Relaxed structures: P-6m2 TaN(10-10) on Fm-3m Cu(100)

10 cells of TaN(10-10) on 13 of Cu(100), with [1-211] along [015]; the film is strained by −0.1% and −1.8% in the plane and +0.6% along its normal. The learned potential PET-MAD placed the film on the substrate, for up to three pairs of terminations. DFT then relaxed up to 6 Å on each side of the interface, with the rest of the substrate held and the rest of the film rigid, and the same atoms of each slab alone.

The interface (91 Cu, 50 N and 50 Ta atoms), relaxed in r2SCAN+rVV10:
191
Lattice="-7.5718 -5.0479 0 5.0479 -7.5718 0 0 0 38.4" pbc="T T F"
Cu -2.524 -10.097 7.521
Cu 0 -10.097 7.521
Cu -5.048 -7.573 7.521
Cu -2.524 -7.573 7.521
Cu 0 -7.573 7.521
Cu 2.524 -7.573 7.521
Cu -5.048 -5.049 7.521
Cu -2.524 -5.049 7.521
Cu 0 -5.049 7.521
Cu 2.524 -5.049 7.521
Cu -2.524 -2.525 7.521
Cu 0 -2.525 7.521
Cu 0 -0.001 7.521
Cu -1.263 -11.359 9.239
Cu -3.787 -8.835 9.239
Cu -1.263 -8.835 9.239
Cu 1.261 -8.835 9.239
Cu -6.31 -6.311 9.239
Cu -3.787 -6.311 9.239
Cu -1.263 -6.311 9.239
Cu 1.261 -6.311 9.239
Cu 3.785 -6.311 9.239
Cu -3.787 -3.787 9.239
Cu -1.263 -3.787 9.239
Cu 1.261 -3.787 9.239
Cu -1.263 -1.263 9.239
Cu -2.523 -10.095 11.017
Cu 0.001 -10.095 11.017
Cu -5.047 -7.571 11.017
Cu -2.523 -7.571 11.017
Cu 0.001 -7.571 11.017
Cu 2.525 -7.571 11.017
Cu -7.571 -5.047 11.017
Cu -5.047 -5.047 11.017
Cu -2.523 -5.047 11.017
Cu 0.001 -5.047 11.017
Cu 2.525 -5.047 11.017
Cu -2.523 -2.523 11.017
Cu 0.001 -2.523 11.017
Cu -1.262 -11.358 12.771
Cu -3.786 -8.834 12.771
Cu -1.262 -8.834 12.771
Cu 1.262 -8.834 12.771
Cu -6.31 -6.31 12.771
Cu -3.786 -6.31 12.771
Cu -1.262 -6.31 12.771
Cu 1.262 -6.31 12.771
Cu 3.786 -6.31 12.771
Cu -3.786 -3.786 12.771
Cu -1.262 -3.786 12.771
Cu 1.262 -3.786 12.771
Cu -1.262 -1.262 12.771
Cu -2.524 -10.121 14.549
Cu 0.009 -10.091 14.534
Cu -5.074 -7.573 14.549
Cu -2.523 -7.572 14.507
Cu 0.027 -7.572 14.549
Cu -5.058 -5.051 14.532
Cu 2.529 -5.056 14.533
Cu -0.003 -5.039 14.531
Cu -2.514 -2.516 14.549
Cu 2.531 -7.582 14.552
Cu 5.036 -7.577 14.55
Cu -2.524 -5.022 14.55
Cu -0.006 -2.511 14.552
Cu -1.22 -11.377 16.341
Cu 1.313 -8.855 16.334
Cu -3.778 -8.833 16.274
Cu -1.266 -8.828 16.271
Cu 3.764 -6.357 16.333
Cu -6.361 -6.281 16.332
Cu -3.787 -6.317 16.265
Cu -1.262 -6.313 16.268
Cu 1.282 -6.265 16.34
Cu -3.831 -3.763 16.337
Cu 1.244 -3.829 16.336
Cu -1.239 -3.733 16.329
Cu -1.264 -1.262 16.454
Cu -2.537 -5.065 17.941
Cu -2.507 -10.088 17.963
Cu -5.04 -7.582 17.951
Cu -0.009 -7.555 17.955
Cu -0.031 -9.995 18.136
Cu -2.525 -7.569 18.104
Cu -5.013 -5.135 18.136
Cu -0.095 -5.066 18.135
Cu 2.619 -5.018 18.137
Cu -2.528 -12.524 18.19
Cu 2.425 -7.562 18.195
Cu -2.53 -2.629 18.188
Cu 0.102 -2.525 18.187
N -2.043 -11.586 20.009
N -4.309 -9.812 20.022
N -0.244 -9.324 20.021
N 1.532 -7.058 20.015
N -4.794 -5.75 20.026
N -0.731 -5.263 20.024
N -2.997 -3.485 20.017
N 1.002 -2.968 20.013
N -2.52 -7.537 20.051
N -1.256 -1.224 20.063
Ta -2.271 -9.555 20.696
Ta 1.775 -9.056 20.72
Ta -4.542 -7.783 20.698
Ta -0.497 -7.289 20.698
Ta 3.534 -6.779 20.719
Ta -6.814 -6.017 20.72
Ta -2.768 -5.517 20.696
Ta 1.266 -5.013 20.707
Ta -5.043 -3.751 20.705
Ta -1.002 -3.245 20.718
N -1.133 -10.441 22.419
N -3.404 -8.673 22.419
N 0.634 -8.169 22.424
N 4.675 -7.66 22.435
N -5.672 -6.904 22.424
N -1.634 -6.4 22.419
N 2.401 -5.896 22.428
N -3.906 -4.631 22.419
N 0.132 -4.128 22.428
N -2.142 -2.363 22.435
Ta -3.149 -10.689 23.277
Ta 0.887 -10.187 23.278
Ta -1.384 -8.42 23.271
Ta 2.655 -7.914 23.282
Ta -3.654 -6.652 23.271
Ta 0.383 -6.149 23.274
Ta -5.925 -4.885 23.278
Ta -1.889 -4.383 23.277
Ta 2.15 -3.876 23.274
Ta -0.121 -2.11 23.282
N -2.014 -11.574 24.979
N -4.285 -9.807 24.979
N -0.247 -9.302 24.979
N -2.519 -7.535 24.979
N 1.52 -7.031 24.979
N -4.79 -5.769 24.979
N -0.752 -5.264 24.979
N -3.023 -3.497 24.979
N 1.015 -2.992 24.979
N -1.257 -1.226 24.979
Ta -2.268 -9.556 25.834
Ta 1.77 -9.052 25.834
Ta -4.54 -7.789 25.834
Ta -0.501 -7.285 25.834
Ta 3.537 -6.78 25.834
Ta -6.811 -6.023 25.834
Ta -2.773 -5.518 25.834
Ta 1.265 -5.013 25.834
Ta -5.045 -3.751 25.834
Ta -1.006 -3.246 25.834
N -1.132 -10.44 27.522
N -3.404 -8.674 27.522
N 0.635 -8.169 27.522
N 4.673 -7.664 27.522
N -5.675 -6.907 27.522
N -1.637 -6.402 27.522
N 2.401 -5.897 27.522
N -3.909 -4.635 27.522
N 0.13 -4.13 27.522
N -2.142 -2.364 27.522
Ta -3.149 -10.693 28.377
Ta 0.889 -10.188 28.377
Ta -1.382 -8.422 28.377
Ta 2.656 -7.917 28.377
Ta -3.654 -6.655 28.377
Ta 0.385 -6.15 28.377
Ta -5.925 -4.888 28.377
Ta -1.887 -4.383 28.377
Ta 2.151 -3.878 28.377
Ta -0.12 -2.112 28.377
N -2.011 -11.573 30.063
N -4.283 -9.806 30.063
N -0.245 -9.302 30.063
N -2.516 -7.535 30.063
N 1.522 -7.03 30.063
N -4.788 -5.768 30.063
N -0.749 -5.263 30.063
N -3.021 -3.497 30.063
N 1.017 -2.992 30.063
N -1.254 -1.225 30.063
Ta -2.264 -9.553 30.921
Ta 1.774 -9.048 30.921
Ta -4.535 -7.786 30.921
Ta -0.497 -7.281 30.921
Ta 3.541 -6.777 30.921
Ta -6.807 -6.019 30.921
Ta -2.769 -5.514 30.921
Ta 1.27 -5.01 30.921
Ta -5.04 -3.748 30.921
Ta -1.002 -3.243 30.921

The strained slab of P-6m2 TaN(10-10) alone (50 N and 50 Ta atoms), relaxed in r2SCAN+rVV10:
100
Lattice="-7.5718 -5.0479 0 5.0479 -7.5718 0 0 0 24" pbc="T T F"
N -2.016 -11.571 6.572
N -4.287 -9.804 6.571
N -0.249 -9.299 6.572
N -2.52 -7.532 6.571
N 1.518 -7.027 6.571
N -4.792 -5.766 6.571
N -0.754 -5.261 6.571
N -3.025 -3.494 6.572
N 1.013 -2.989 6.571
N -1.258 -1.222 6.571
Ta -2.268 -9.551 7.182
Ta 1.77 -9.046 7.182
Ta -4.54 -7.785 7.182
Ta -0.501 -7.28 7.182
Ta 3.537 -6.775 7.182
Ta -6.811 -6.018 7.182
Ta -2.773 -5.513 7.182
Ta 1.266 -5.008 7.182
Ta -5.044 -3.746 7.182
Ta -1.006 -3.241 7.182
N -1.132 -10.434 8.944
N -3.404 -8.668 8.944
N 0.635 -8.163 8.944
N 4.673 -7.658 8.944
N -5.675 -6.901 8.944
N -1.637 -6.396 8.944
N 2.401 -5.891 8.944
N -3.909 -4.629 8.944
N 0.13 -4.125 8.944
N -2.142 -2.358 8.944
Ta -3.151 -10.687 9.787
Ta 0.887 -10.182 9.787
Ta -1.385 -8.415 9.787
Ta 2.654 -7.91 9.787
Ta -3.656 -6.648 9.787
Ta 0.382 -6.144 9.787
Ta -5.928 -4.881 9.787
Ta -1.889 -4.377 9.787
Ta 2.149 -3.872 9.787
Ta -0.123 -2.105 9.787
N -2.015 -11.569 11.495
N -4.287 -9.803 11.495
N -0.248 -9.298 11.495
N -2.52 -7.531 11.495
N 1.519 -7.026 11.495
N -4.791 -5.764 11.495
N -0.753 -5.26 11.495
N -3.025 -3.493 11.495
N 1.014 -2.988 11.495
N -1.258 -1.221 11.495
Ta -2.269 -9.552 12.349
Ta 1.769 -9.047 12.349
Ta -4.541 -7.785 12.349
Ta -0.503 -7.28 12.349
Ta 3.536 -6.776 12.349
Ta -6.812 -6.019 12.349
Ta -2.774 -5.514 12.349
Ta 1.264 -5.009 12.349
Ta -5.046 -3.747 12.349
Ta -1.007 -3.242 12.349
N -1.133 -10.436 14.037
N -3.405 -8.669 14.037
N 0.633 -8.164 14.037
N 4.672 -7.66 14.037
N -5.676 -6.903 14.037
N -1.638 -6.398 14.037
N 2.4 -5.893 14.037
N -3.91 -4.631 14.037
N 0.129 -4.126 14.037
N -2.143 -2.359 14.037
Ta -3.15 -10.689 14.892
Ta 0.888 -10.184 14.892
Ta -1.383 -8.417 14.892
Ta 2.655 -7.913 14.892
Ta -3.655 -6.651 14.892
Ta 0.383 -6.146 14.892
Ta -5.926 -4.884 14.892
Ta -1.888 -4.379 14.892
Ta 2.15 -3.874 14.892
Ta -0.121 -2.107 14.892
N -2.012 -11.569 16.578
N -4.284 -9.802 16.578
N -0.246 -9.297 16.578
N -2.517 -7.531 16.578
N 1.521 -7.026 16.578
N -4.789 -5.764 16.578
N -0.75 -5.259 16.578
N -3.022 -3.492 16.578
N 1.016 -2.988 16.578
N -1.255 -1.221 16.578
Ta -2.265 -9.549 17.437
Ta 1.773 -9.044 17.437
Ta -4.536 -7.782 17.437
Ta -0.498 -7.277 17.437
Ta 3.54 -6.772 17.437
Ta -6.808 -6.015 17.437
Ta -2.77 -5.51 17.437
Ta 1.269 -5.005 17.437
Ta -5.041 -3.743 17.437
Ta -1.003 -3.239 17.437
